Relaxed structures from a DFT study of interstitial He at the coherent twin boundary on (111) in Cu (Fm-3m)

They can include metastable forms and reference structures, such as a clean host or a free molecule. Learned potentials proposed many of the starting structures, and made any amorphous part.

A guest at one site (Cu192He), relaxed in r2SCAN:
193
Lattice="7.5852 -4.3793 0 0 8.7586 0 0 0 33.0426" pbc="T T T"
Cu 7.583 -4.377 0.015
Cu 3.795 -2.189 0.007
Cu 6.322 -2.188 0.012
Cu 2.529 0.002 0.015
Cu 5.059 0.001 0.007
Cu 1.264 2.194 0.015
Cu 3.791 2.192 0.012
Cu 6.318 2.191 0.007
Cu 0 4.385 0.007
Cu 2.528 4.385 0.007
Cu 5.054 4.38 0.007
Cu 1.264 6.573 0.012
Cu 5.057 -2.918 2.067
Cu 1.264 -0.728 2.07
Cu 3.794 -0.728 2.067
Cu 6.322 -0.727 2.067
Cu -0.001 1.463 2.07
Cu 2.528 1.463 2.07
Cu 5.056 1.461 2.067
Cu 7.584 1.463 2.067
Cu 1.264 3.654 2.067
Cu 3.791 3.652 2.067
Cu 6.319 3.651 2.067
Cu 2.529 5.843 2.067
Cu 6.32 -3.648 4.126
Cu 2.529 -1.457 4.126
Cu 5.057 -1.458 4.125
Cu 1.264 0.733 4.126
Cu 3.793 0.732 4.126
Cu 6.321 0.733 4.126
Cu 0 2.923 4.126
Cu 2.528 2.923 4.126
Cu 5.056 2.922 4.125
Cu 7.584 2.922 4.126
Cu 1.264 5.113 4.125
Cu 3.792 5.112 4.126
Cu 3.792 -2.187 6.183
Cu 6.32 -2.187 6.183
Cu 0 0.003 6.183
Cu 2.528 0.003 6.183
Cu 5.056 0.002 6.183
Cu 1.264 2.192 6.183
Cu 3.792 2.192 6.183
Cu 6.32 2.192 6.183
Cu 0 4.382 6.183
Cu 2.528 4.382 6.183
Cu 5.056 4.382 6.183
Cu 1.264 6.571 6.183
Cu 5.056 -2.917 8.245
Cu 7.584 -2.917 8.246
Cu 1.264 -0.728 8.246
Cu 3.792 -0.727 8.246
Cu 6.321 -0.727 8.245
Cu 2.528 1.463 8.246
Cu 5.057 1.462 8.245
Cu 1.264 3.652 8.246
Cu 3.792 3.652 8.245
Cu 6.32 3.652 8.246
Cu -0.001 5.842 8.245
Cu 2.528 5.842 8.245
Cu 3.793 -2.187 10.308
Cu 6.32 -2.187 10.308
Cu 0 0.003 10.308
Cu 2.528 0.003 10.308
Cu 5.056 0.002 10.308
Cu 1.264 2.192 10.308
Cu 3.793 2.192 10.308
Cu 6.32 2.193 10.308
Cu 0 4.382 10.308
Cu 2.527 4.382 10.308
Cu 5.057 4.381 10.308
Cu 1.264 6.571 10.308
Cu 6.32 -3.647 12.365
Cu 2.529 -1.457 12.365
Cu 5.057 -1.457 12.367
Cu 1.264 0.733 12.363
Cu 3.793 0.732 12.365
Cu 6.321 0.733 12.365
Cu 0 2.923 12.365
Cu 2.528 2.923 12.365
Cu 5.056 2.922 12.367
Cu 7.584 2.922 12.365
Cu 1.264 5.112 12.367
Cu 3.792 5.112 12.365
Cu 5.057 -2.918 14.424
Cu 1.264 -0.727 14.42
Cu 3.793 -0.728 14.424
Cu 6.322 -0.727 14.424
Cu 0 1.462 14.42
Cu 2.527 1.462 14.42
Cu 5.056 1.461 14.424
Cu 7.584 1.463 14.424
Cu 1.264 3.653 14.424
Cu 3.791 3.653 14.424
Cu 6.32 3.651 14.424
Cu 2.529 5.843 14.424
Cu 3.795 -2.189 16.484
Cu 6.323 -2.189 16.476
Cu 0 0.003 16.478
Cu 2.528 0.003 16.478
Cu 5.06 0.001 16.484
Cu 1.264 2.192 16.478
Cu 3.789 2.191 16.476
Cu 6.317 2.19 16.484
Cu 0 4.386 16.484
Cu 2.528 4.386 16.484
Cu 5.053 4.38 16.484
Cu 1.264 6.575 16.476
Cu 6.321 -3.649 18.534
Cu 2.53 -1.456 18.534
Cu 5.073 -1.467 18.537
Cu 1.264 0.733 18.537
Cu 3.792 0.731 18.534
Cu 0.001 2.923 18.534
Cu 2.526 2.923 18.534
Cu 5.039 2.912 18.537
Cu 7.583 2.923 18.534
Cu 1.264 5.131 18.537
Cu 6.321 0.733 18.557
Cu 3.792 5.112 18.557
Cu 3.84 -0.755 20.55
Cu 1.264 -0.722 20.602
Cu 6.342 -0.733 20.62
Cu 5.04 1.446 20.62
Cu 0.004 1.46 20.602
Cu 2.524 1.46 20.602
Cu 7.579 1.484 20.62
Cu 3.77 3.646 20.62
Cu 6.273 3.624 20.55
Cu 1.264 3.708 20.55
Cu 5.072 5.826 20.62
Cu 2.534 5.864 20.62
Cu 2.744 -0.122 22.562
Cu 1.264 2.442 22.562
Cu 7.369 4.257 22.562
Cu 6.344 -2.2 22.695
Cu 5.113 -0.017 22.701
Cu 7.573 0.061 22.701
Cu 3.769 2.179 22.695
Cu 6.275 2.153 22.701
Cu 2.539 4.441 22.701
Cu 5 4.363 22.701
Cu 3.837 6.532 22.701
Cu 1.264 6.598 22.695
He 1.264 0.733 23.334
Cu 2.538 -1.45 24.778
Cu 5.07 -1.465 24.779
Cu 3.791 0.72 24.778
Cu 6.321 0.733 24.796
Cu 0.011 2.928 24.778
Cu 2.517 2.928 24.778
Cu 5.043 2.914 24.779
Cu 7.575 2.929 24.778
Cu 1.264 5.127 24.779
Cu 3.792 5.112 24.796
Cu 6.321 5.1 24.778
Cu 1.264 0.733 25.139
Cu 3.81 -2.194 26.86
Cu 6.335 -2.195 26.85
Cu 2.577 -0.025 26.943
Cu 5.071 -0.009 26.86
Cu 1.264 2.248 26.943
Cu 3.778 2.184 26.85
Cu 6.303 2.185 26.86
Cu 0.002 4.401 26.86
Cu 2.525 4.401 26.86
Cu 5.041 4.37 26.86
Cu 7.536 4.354 26.943
Cu 1.264 6.588 26.85
Cu 5.064 -2.925 28.922
Cu 3.81 -0.737 28.949
Cu 6.331 -0.73 28.922
Cu 5.048 1.455 28.922
Cu 7.582 1.473 28.922
Cu 3.782 3.649 28.922
Cu 6.303 3.642 28.949
Cu 1.264 3.672 28.949
Cu 2.531 5.852 28.922
Cu 7.583 -2.916 28.955
Cu 1.264 -0.73 28.955
Cu 2.53 1.464 28.955
Cu 2.531 -1.457 31
Cu 5.064 -1.462 30.99
Cu 1.264 0.733 31.007
Cu 3.794 0.73 31
Cu 6.321 0.733 30.981
Cu 0.001 2.925 31
Cu 2.527 2.925 31
Cu 5.048 2.918 30.99
Cu 7.581 2.922 31
Cu 1.264 5.121 30.99
Cu 3.792 5.112 30.981
Cu 6.319 5.109 31

A guest at one site (Cu192He), relaxed in r2SCAN:
193
Lattice="7.5852 -4.3793 0 0 8.7586 0 0 0 33.0426" pbc="T T T"
Cu 5.044 -2.913 2.039
Cu 7.538 -2.894 1.959
Cu 3.785 -0.726 2.044
Cu 6.308 -0.724 2.039
Cu 2.576 1.486 1.959
Cu 5.07 1.467 2.039
Cu 1.264 3.639 2.044
Cu 3.806 3.655 2.039
Cu 6.33 3.653 2.044
Cu 0.001 5.823 2.039
Cu 2.528 5.823 2.039
Cu 1.264 7.973 1.959
Cu 1.264 0.729 3.769
Cu 2.529 -1.459 4.115
Cu 5.061 -1.463 4.114
Cu 3.792 0.727 4.115
Cu 6.321 0.729 4.097
Cu 0.002 2.918 4.115
Cu 2.527 2.918 4.115
Cu 5.053 2.916 4.114
Cu 1.264 5.112 4.114
Cu 3.793 5.108 4.097
Cu 6.322 5.107 4.115
Cu 0 7.299 4.115
He 1.264 0.729 5.589
Cu 6.341 -2.202 6.194
Cu 5.116 -0.019 6.187
Cu 7.572 0.059 6.187
Cu 6.276 2.146 6.187
Cu 3.773 2.177 6.194
Cu 2.542 4.438 6.187
Cu 4.998 4.36 6.187
Cu 3.838 6.526 6.187
Cu 1.264 6.59 6.194
Cu 2.752 -0.13 6.317
Cu 1.264 2.447 6.317
Cu 7.362 4.249 6.317
Cu 3.839 -0.758 8.341
Cu 1.264 -0.725 8.283
Cu 6.342 -0.734 8.276
Cu 5.044 1.442 8.276
Cu 0.006 1.455 8.283
Cu 2.523 1.455 8.283
Cu 7.578 1.478 8.276
Cu 3.772 3.645 8.276
Cu 6.275 3.621 8.341
Cu 1.264 3.702 8.341
Cu 5.07 5.822 8.276
Cu 2.536 5.857 8.276
Cu 6.32 -2.19 10.348
Cu 3.794 2.189 10.348
Cu 1.264 6.567 10.348
Cu 2.53 -0.002 10.355
Cu 5.065 0 10.365
Cu 7.58 0.005 10.365
Cu 1.264 2.19 10.355
Cu 6.318 2.181 10.365
Cu 2.534 4.384 10.365
Cu 5.049 4.379 10.365
Cu 7.584 4.377 10.355
Cu 3.796 6.56 10.365
Cu 6.322 -3.65 12.413
Cu 5.058 -1.462 12.417
Cu 1.264 0.729 12.411
Cu 3.792 0.729 12.413
Cu 6.321 0.729 12.422
Cu 0 2.917 12.413
Cu 2.529 2.917 12.413
Cu 5.056 2.918 12.417
Cu 1.264 5.109 12.417
Cu 3.793 5.108 12.422
Cu 0.001 7.298 12.413
Cu 2.528 7.298 12.413
Cu 1.264 -0.73 14.472
Cu 3.793 -0.731 14.472
Cu 6.322 -0.732 14.474
Cu 0.001 1.458 14.472
Cu 2.528 1.458 14.472
Cu 5.056 1.458 14.474
Cu 1.264 3.648 14.472
Cu 3.792 3.648 14.474
Cu 6.321 3.648 14.472
Cu 0 5.839 14.474
Cu 2.529 5.839 14.474
Cu 5.058 5.837 14.474
Cu 3.793 -2.191 16.532
Cu 6.322 -2.191 16.531
Cu 2.529 -0.001 16.531
Cu 5.057 -0.002 16.532
Cu 1.264 2.189 16.531
Cu 3.792 2.188 16.531
Cu 6.321 2.189 16.532
Cu 0.001 4.378 16.532
Cu 2.528 4.378 16.532
Cu 5.057 4.377 16.532
Cu 1.264 6.568 16.531
Cu 0 8.757 16.531
Cu 5.057 -1.461 18.59
Cu 1.264 0.729 18.588
Cu 3.793 0.729 18.589
Cu 6.321 0.729 18.589
Cu 0 2.918 18.589
Cu 2.529 2.918 18.589
Cu 5.057 2.918 18.59
Cu 1.264 5.108 18.59
Cu 3.793 5.108 18.589
Cu 6.321 5.108 18.589
Cu 0 7.298 18.589
Cu 2.529 7.298 18.589
Cu 3.793 -0.731 20.647
Cu 6.321 -0.731 20.647
Cu 0 1.459 20.647
Cu 2.529 1.459 20.647
Cu 5.057 1.458 20.647
Cu 1.264 3.649 20.647
Cu 3.793 3.648 20.647
Cu 6.321 3.648 20.647
Cu 0 5.838 20.647
Cu 2.529 5.838 20.647
Cu 5.057 5.838 20.647
Cu 1.264 8.027 20.647
Cu 6.321 -2.191 22.704
Cu 2.529 -0.001 22.704
Cu 5.057 -0.001 22.705
Cu 1.264 2.188 22.704
Cu 3.793 2.189 22.704
Cu 6.321 2.189 22.705
Cu 0 4.378 22.705
Cu 2.528 4.378 22.705
Cu 5.057 4.378 22.705
Cu 1.264 6.567 22.704
Cu 3.793 6.568 22.705
Cu 0 8.757 22.704
Cu 6.321 -3.65 24.767
Cu 5.057 -1.461 24.768
Cu 1.264 0.729 24.766
Cu 3.793 0.729 24.767
Cu 6.321 0.729 24.767
Cu -0.001 2.918 24.767
Cu 2.529 2.918 24.767
Cu 5.057 2.918 24.768
Cu 1.264 5.108 24.768
Cu 3.793 5.108 24.767
Cu 0.001 7.297 24.767
Cu 2.528 7.297 24.767
Cu 6.32 -2.19 26.83
Cu 2.529 -0.001 26.827
Cu 5.057 0 26.831
Cu 1.264 2.188 26.827
Cu 3.794 2.189 26.83
Cu 6.322 2.188 26.831
Cu 0 4.377 26.831
Cu 2.529 4.377 26.831
Cu 5.057 4.379 26.831
Cu 1.264 6.566 26.83
Cu 3.792 6.567 26.831
Cu 0 8.757 26.827
Cu 5.055 -2.919 28.89
Cu 7.584 -2.92 28.883
Cu 3.791 -0.73 28.885
Cu 6.318 -0.73 28.89
Cu 2.53 1.459 28.883
Cu 5.06 1.46 28.89
Cu 1.264 3.646 28.885
Cu 3.796 3.649 28.89
Cu 6.323 3.649 28.885
Cu 0.001 5.835 28.89
Cu 2.528 5.835 28.89
Cu 1.264 8.026 28.883
Cu 6.319 -3.648 30.941
Cu 5.049 -1.456 30.949
Cu 7.582 -1.461 30.941
Cu 1.264 0.729 30.934
Cu 3.795 0.731 30.941
Cu 2.532 2.918 30.941
Cu 5.065 2.923 30.949
Cu 1.264 5.098 30.949
Cu 0.002 7.294 30.941
Cu 2.527 7.294 30.941
Cu 6.321 0.729 30.956
Cu 3.793 5.108 30.956
Cu 6.304 -2.181 32.992
Cu 2.531 -0.002 32.986
Cu 5.05 0.006 33.017
Cu 7.583 -0.011 33.017
Cu 1.264 2.191 32.986
Cu 3.81 2.198 32.992
Cu 6.331 2.191 33.017
Cu 2.531 4.369 33.017
Cu 5.064 4.385 33.017
Cu 7.583 4.377 32.986
Cu 1.264 6.548 32.992
Cu 3.783 6.57 33.017

A guest at one site (Cu192He), relaxed in r2SCAN:
193
Lattice="7.5852 -4.3793 0 0 8.7586 0 0 0 33.0426" pbc="T T T"
Cu 3.792 -0.731 2.029
Cu 6.321 -0.732 2.029
Cu 0 1.457 2.025
Cu 2.53 1.459 2.027
Cu 5.058 1.458 2.029
Cu 1.265 3.647 2.029
Cu 3.793 3.648 2.029
Cu 6.322 3.648 2.025
Cu 0 5.835 2.027
Cu 2.528 5.838 2.029
Cu 5.055 5.838 2.027
Cu 1.264 8.027 2.025
Cu 5.05 -1.461 4.087
Cu 1.264 0.728 4.08
Cu 3.797 0.733 4.087
Cu 6.324 0.722 4.087
Cu 0 2.914 4.085
Cu 2.535 2.919 4.087
Cu 5.06 2.919 4.085
Cu 1.262 5.101 4.087
Cu 3.789 5.113 4.087
Cu 6.322 5.107 4.08
Cu 0 7.298 4.08
Cu 2.526 7.299 4.085
Cu 6.296 -2.187 6.128
Cu 2.545 0.018 6.128
Cu 1.29 2.192 6.128
Cu 6.33 2.164 6.128
Cu 5.041 4.397 6.128
Cu 1.255 6.543 6.128
Cu 5.057 -0.002 6.152
Cu 3.808 2.197 6.16
Cu 0 4.36 6.16
Cu 2.529 4.377 6.152
Cu 3.777 6.576 6.16
Cu 0 8.757 6.166
Cu 0 1.712 8.12
Cu 6.101 3.521 8.12
Cu 1.484 7.9 8.12
Cu 2.512 1.448 8.235
Cu 5.074 5.827 8.235
Cu 0 5.857 8.235
Cu 3.849 -0.743 8.253
Cu 6.303 -0.677 8.253
Cu 5.019 1.415 8.253
Cu 3.737 3.637 8.253
Cu 1.283 3.702 8.253
Cu 2.566 5.794 8.253
He 0 8.757 8.928
Cu 6.321 -2.193 10.33
Cu 2.528 -0.001 10.33
Cu 5.057 -0.002 10.348
Cu 1.265 2.186 10.33
Cu 3.791 2.187 10.328
Cu 6.323 2.188 10.33
Cu 0 4.38 10.328
Cu 2.529 4.377 10.348
Cu 5.058 4.379 10.33
Cu 1.263 6.567 10.33
Cu 3.795 6.566 10.328
Cu 0 8.757 10.707
Cu 5.041 -1.454 12.405
Cu 3.808 0.738 12.405
Cu 6.323 0.71 12.405
Cu 0 2.905 12.399
Cu 2.545 2.925 12.405
Cu 5.068 2.924 12.399
Cu 1.263 5.089 12.405
Cu 3.778 5.118 12.405
Cu 2.518 7.303 12.399
Cu 1.317 0.758 12.497
Cu 6.269 5.138 12.497
Cu 0 7.236 12.497
Cu 3.785 -0.724 14.47
Cu 6.318 -0.743 14.47
Cu 0 1.461 14.506
Cu 2.549 1.469 14.499
Cu 5.068 1.461 14.47
Cu 1.268 3.637 14.47
Cu 6.319 3.646 14.506
Cu 3.801 3.656 14.47
Cu 0 5.814 14.499
Cu 2.518 5.84 14.47
Cu 5.037 5.849 14.499
Cu 1.267 8.026 14.506
Cu 6.317 -2.191 16.549
Cu 2.531 0.002 16.549
Cu 5.057 -0.002 16.531
Cu 1.268 2.188 16.549
Cu 3.802 2.193 16.539
Cu 6.323 2.184 16.549
Cu 0 4.366 16.539
Cu 2.529 4.377 16.531
Cu 5.055 4.381 16.549
Cu 1.263 6.564 16.549
Cu 3.783 6.573 16.539
Cu 0 8.757 16.556
Cu 5.054 -1.46 18.598
Cu 1.266 0.729 18.607
Cu 3.796 0.73 18.598
Cu 6.321 0.725 18.598
Cu 0 2.915 18.604
Cu 2.532 2.919 18.598
Cu 5.059 2.919 18.604
Cu 1.264 5.104 18.598
Cu 3.79 5.109 18.598
Cu 6.32 5.108 18.607
Cu 0 7.296 18.607
Cu 2.527 7.298 18.604
Cu 3.792 -0.731 20.658
Cu 6.32 -0.733 20.658
Cu 0 1.458 20.662
Cu 2.53 1.459 20.658
Cu 5.058 1.458 20.658
Cu 1.265 3.647 20.658
Cu 3.793 3.649 20.658
Cu 6.321 3.648 20.662
Cu 0 5.836 20.658
Cu 2.528 5.837 20.658
Cu 5.056 5.838 20.658
Cu 1.264 8.027 20.662
Cu 6.32 -2.192 22.716
Cu 2.529 -0.001 22.716
Cu 5.057 -0.002 22.716
Cu 1.265 2.188 22.716
Cu 3.793 2.188 22.715
Cu 6.322 2.187 22.716
Cu 0 4.377 22.715
Cu 2.529 4.377 22.716
Cu 5.057 4.378 22.716
Cu 1.264 6.566 22.716
Cu 3.792 6.567 22.715
Cu 0 8.757 22.717
Cu 5.057 -1.462 24.778
Cu 1.265 0.728 24.779
Cu 3.793 0.728 24.778
Cu 6.321 0.728 24.778
Cu 0 2.918 24.778
Cu 2.529 2.918 24.778
Cu 5.057 2.918 24.778
Cu 1.264 5.107 24.778
Cu 3.793 5.108 24.778
Cu 6.321 5.107 24.779
Cu 0 7.297 24.779
Cu 2.529 7.297 24.778
Cu 6.321 -2.191 26.841
Cu 2.529 -0.002 26.841
Cu 5.057 -0.002 26.841
Cu 1.265 2.188 26.841
Cu 3.793 2.188 26.84
Cu 6.321 2.188 26.841
Cu 0 4.378 26.84
Cu 2.529 4.377 26.841
Cu 5.057 4.378 26.841
Cu 1.265 6.567 26.841
Cu 3.793 6.567 26.84
Cu 0 8.757 26.841
Cu 3.793 -0.732 28.897
Cu 6.322 -0.732 28.897
Cu 0 1.457 28.898
Cu 2.529 1.458 28.897
Cu 5.057 1.458 28.897
Cu 1.264 3.648 28.897
Cu 3.793 3.647 28.897
Cu 6.322 3.648 28.898
Cu 0 5.837 28.897
Cu 2.529 5.838 28.897
Cu 5.057 5.837 28.897
Cu 1.264 8.027 28.898
Cu 5.057 -1.462 30.955
Cu 1.265 0.728 30.955
Cu 3.793 0.728 30.955
Cu 6.321 0.728 30.955
Cu 0 2.918 30.955
Cu 2.529 2.918 30.955
Cu 5.057 2.918 30.955
Cu 1.265 5.107 30.955
Cu 3.793 5.107 30.955
Cu 6.321 5.108 30.955
Cu 0 7.296 30.955
Cu 2.529 7.297 30.955
Cu 6.321 -2.191 33.013
Cu 2.529 -0.002 33.013
Cu 5.057 -0.002 33.013
Cu 1.265 2.188 33.013
Cu 3.794 2.188 33.012
Cu 6.321 2.188 33.013
Cu 0 4.377 33.012
Cu 2.529 4.377 33.013
Cu 5.057 4.378 33.013
Cu 1.264 6.567 33.013
Cu 3.792 6.568 33.012
Cu 0 8.757 33.01

A guest at one site (Cu192He), relaxed in r2SCAN:
193
Lattice="7.5852 -4.3793 0 0 8.7586 0 0 0 33.0426" pbc="T T T"
Cu 3.793 -2.187 0.008
Cu 6.32 -2.188 0.007
Cu 0 0.002 0.008
Cu 2.528 0.002 0.008
Cu 5.056 0.001 0.008
Cu 1.264 2.191 0.008
Cu 3.793 2.192 0.007
Cu 6.321 2.192 0.008
Cu 0 4.381 0.008
Cu 2.528 4.381 0.008
Cu 5.057 4.381 0.008
Cu 1.264 6.57 0.007
Cu 5.056 -2.918 2.065
Cu 1.264 -0.728 2.066
Cu 3.793 -0.728 2.066
Cu 6.321 -0.728 2.065
Cu 0 1.462 2.066
Cu 2.528 1.462 2.066
Cu 5.057 1.462 2.065
Cu 1.264 3.651 2.066
Cu 3.793 3.651 2.065
Cu 6.321 3.651 2.066
Cu 0 5.84 2.065
Cu 2.528 5.84 2.065
Cu 6.32 -3.648 4.123
Cu 2.528 -1.458 4.123
Cu 5.057 -1.458 4.123
Cu 1.264 0.732 4.123
Cu 3.793 0.732 4.123
Cu 6.321 0.732 4.124
Cu 0 2.922 4.123
Cu 2.528 2.922 4.123
Cu 5.057 2.921 4.123
Cu 1.264 5.111 4.123
Cu 3.792 5.111 4.124
Cu 0 7.3 4.123
Cu 3.793 -2.188 6.18
Cu 6.32 -2.187 6.18
Cu -0.001 0.001 6.18
Cu 2.529 0.001 6.18
Cu 5.057 0.001 6.18
Cu 1.264 2.192 6.18
Cu 3.793 2.192 6.18
Cu 6.321 2.191 6.18
Cu 0 4.381 6.18
Cu 2.528 4.381 6.18
Cu 5.057 4.381 6.18
Cu 1.264 6.57 6.18
Cu 5.057 -2.919 8.244
Cu 1.264 -0.728 8.24
Cu 3.794 -0.729 8.243
Cu 6.322 -0.728 8.244
Cu 0 1.461 8.24
Cu 2.528 1.461 8.24
Cu 5.056 1.46 8.244
Cu 7.584 1.462 8.244
Cu 1.264 3.653 8.243
Cu 3.791 3.651 8.244
Cu 6.32 3.65 8.243
Cu 2.529 5.842 8.244
Cu 7.584 -4.378 10.301
Cu 3.795 -2.189 10.308
Cu 6.322 -2.189 10.304
Cu 2.529 0.001 10.301
Cu 5.059 0 10.308
Cu 1.264 2.193 10.301
Cu 3.791 2.19 10.304
Cu 6.318 2.19 10.308
Cu 0 4.384 10.308
Cu 2.528 4.384 10.308
Cu 5.054 4.379 10.308
Cu 1.264 6.573 10.304
Cu 2.532 -1.458 12.358
Cu 5.065 -1.463 12.367
Cu 1.264 0.732 12.351
Cu 3.794 0.729 12.358
Cu 6.321 0.732 12.374
Cu 0.002 2.924 12.358
Cu 2.527 2.924 12.358
Cu 5.048 2.916 12.367
Cu 7.581 2.921 12.358
Cu 1.264 5.121 12.367
Cu 3.792 5.111 12.374
Cu 6.319 5.108 12.358
Cu 7.583 -2.917 14.402
Cu 1.264 -0.731 14.402
Cu 3.811 -0.739 14.409
Cu 6.331 -0.731 14.435
Cu 2.53 1.463 14.402
Cu 5.05 1.454 14.435
Cu 7.582 1.471 14.435
Cu 3.783 3.649 14.435
Cu 6.303 3.641 14.409
Cu 1.264 3.672 14.409
Cu 5.064 5.833 14.435
Cu 2.531 5.851 14.435
Cu 2.577 -0.026 16.416
Cu 1.264 2.248 16.416
Cu 7.536 4.353 16.416
Cu 3.807 -2.195 16.499
Cu 6.33 -2.193 16.504
Cu 5.07 -0.007 16.499
Cu 3.784 2.186 16.504
Cu 6.307 2.184 16.499
Cu 0.001 4.397 16.499
Cu 2.527 4.397 16.499
Cu 5.043 4.372 16.499
Cu 1.264 6.581 16.504
Cu 1.264 0.732 18.22
Cu 6.322 -3.646 18.575
Cu 2.526 -1.458 18.575
Cu 5.052 -1.456 18.574
Cu 7.584 -1.46 18.575
Cu 3.791 0.733 18.575
Cu 6.321 0.732 18.558
Cu 2.529 2.919 18.575
Cu 5.061 2.924 18.574
Cu 1.264 5.106 18.574
Cu 3.792 5.111 18.558
Cu 0.002 7.301 18.575
He 1.264 0.732 20.027
Cu 6.277 -0.688 20.648
Cu 7.572 1.403 20.648
Cu 5.113 1.48 20.648
Cu 3.837 3.691 20.648
Cu 2.541 5.783 20.648
Cu 5 5.859 20.648
Cu 3.772 -0.716 20.655
Cu 1.264 3.628 20.655
Cu 6.341 3.663 20.655
Cu 7.367 -2.792 20.785
Cu 2.746 1.587 20.785
Cu 1.264 7.779 20.785
Cu 0.004 0.004 22.745
Cu 2.524 0.004 22.745
Cu 5.041 0.017 22.73
Cu 7.579 -0.019 22.73
Cu 1.264 2.186 22.745
Cu 6.342 2.197 22.73
Cu 2.534 4.36 22.73
Cu 5.072 4.397 22.73
Cu 3.771 6.576 22.73
Cu 6.273 -2.16 22.798
Cu 3.841 2.219 22.798
Cu 1.264 6.515 22.798
Cu 6.321 -3.646 24.819
Cu 2.527 -1.459 24.819
Cu 7.584 -1.459 24.819
Cu 5.041 -1.449 24.817
Cu 1.264 0.732 24.815
Cu 3.792 0.733 24.819
Cu 6.321 0.732 24.8
Cu 2.53 2.92 24.819
Cu 5.072 2.93 24.817
Cu 1.264 5.093 24.817
Cu 3.792 5.111 24.8
Cu 0.002 7.3 24.819
Cu 3.792 -2.19 26.877
Cu 6.318 -2.186 26.878
Cu -0.001 0.001 26.878
Cu 2.529 0.001 26.878
Cu 5.058 0.003 26.877
Cu 7.583 0.002 26.877
Cu 1.264 2.192 26.878
Cu 3.795 2.193 26.878
Cu 6.321 2.189 26.877
Cu 2.53 4.381 26.877
Cu 5.055 4.383 26.877
Cu 1.264 6.568 26.878
Cu 5.057 -2.919 28.935
Cu 1.264 -0.728 28.934
Cu 3.793 -0.728 28.934
Cu 6.321 -0.728 28.935
Cu 0 1.462 28.934
Cu 2.528 1.462 28.934
Cu 5.056 1.461 28.935
Cu 1.264 3.651 28.934
Cu 3.792 3.651 28.935
Cu 6.32 3.651 28.934
Cu -0.001 5.841 28.935
Cu 2.529 5.841 28.935
Cu 6.321 -3.648 30.993
Cu 2.528 -1.458 30.993
Cu 5.057 -1.458 30.991
Cu 1.264 0.732 30.992
Cu 3.792 0.731 30.993
Cu 6.321 0.732 30.994
Cu 0 2.921 30.993
Cu 2.528 2.921 30.993
Cu 5.057 2.921 30.991
Cu 1.264 5.111 30.991
Cu 3.792 5.111 30.994
Cu 0 7.301 30.993
